Relaxed crystal structures

MgC2O4·2H2O (Fddd), relaxed in r2SCAN+D3:
{"group": "Fddd", "origin": 2, "cell": {"a": 5.404, "b": 12.38, "c": 15.253}, "sites": [["Mg", "8a", 0.125, 0.125, 0.125], ["H", "32h", 0.1051, 0.3344, 0.0728], ["C", "16g", 0.125, 0.125, 0.5739], ["O", "16f", 0.125, 0.2897, 0.125], ["O", "32h", 0.0822, 0.3726, 0.787]]}

Mg(OH)2 (Pmn21), relaxed in r2SCAN:
{"group": "Pmn2_1", "cell": {"a": 3.124, "b": 5.291, "c": 4.638}, "sites": [["Mg", "2a", 0, 0.2283, 0], ["O", "2a", 0, 0.5742, 0.2835], ["O", "2a", 0, 0.9046, 0.7612], ["H", "2a", 0, 0.4611, 0.4479], ["H", "2a", 0, 0.7925, 0.9257]]}

Mg(OH)2·H2O (P1), relaxed in r2SCAN+D3:
{"group": "P1", "cell": {"a": 3.067, "b": 5.393, "c": 7.368, "alpha": 99.5, "beta": 89.84, "gamma": 90.02}, "sites": [["Mg", "1a", 0, 0.228, 0], ["Mg", "1a", 0.4867, 0.8059, 0.306], ["O", "1a", 0.0226, 0.8972, 0.8067], ["O", "1a", 0.4999, 0.373, 0.8649], ["O", "1a", -0.0044, 0.5568, 0.2076], ["O", "1a", 0.4962, 0.0816, 0.1495], ["O", "1a", -0.0154, -0.042, 0.4747], ["O", "1a", 0.6032, 0.4664, 0.5411], ["H", "1a", -0.0242, 0.4682, 0.3112], ["H", "1a", 0.4943, 0.2138, 0.2554], ["H", "1a", 0.3123, 0.8298, 0.8153], ["H", "1a", 0.5452, 0.5452, 0.9209], ["H", "1a", 0.8453, 0.578, 0.5789], ["H", "1a", 0.5321, 0.4102, 0.6657], ["H", "1a", 0.0089, 0.9293, 0.6718], ["H", "1a", 0.9375, 0.1378, 0.4978]]}

MgF2 (I41/amd), relaxed in r2SCAN+D3:
{"group": "I4_1/amd", "origin": 2, "cell": {"a": 3.87, "c": 9.48}, "sites": [["Mg", "4a", 0, 0.75, 0.125], ["F", "8e", 0, 0.25, 0.087]]}
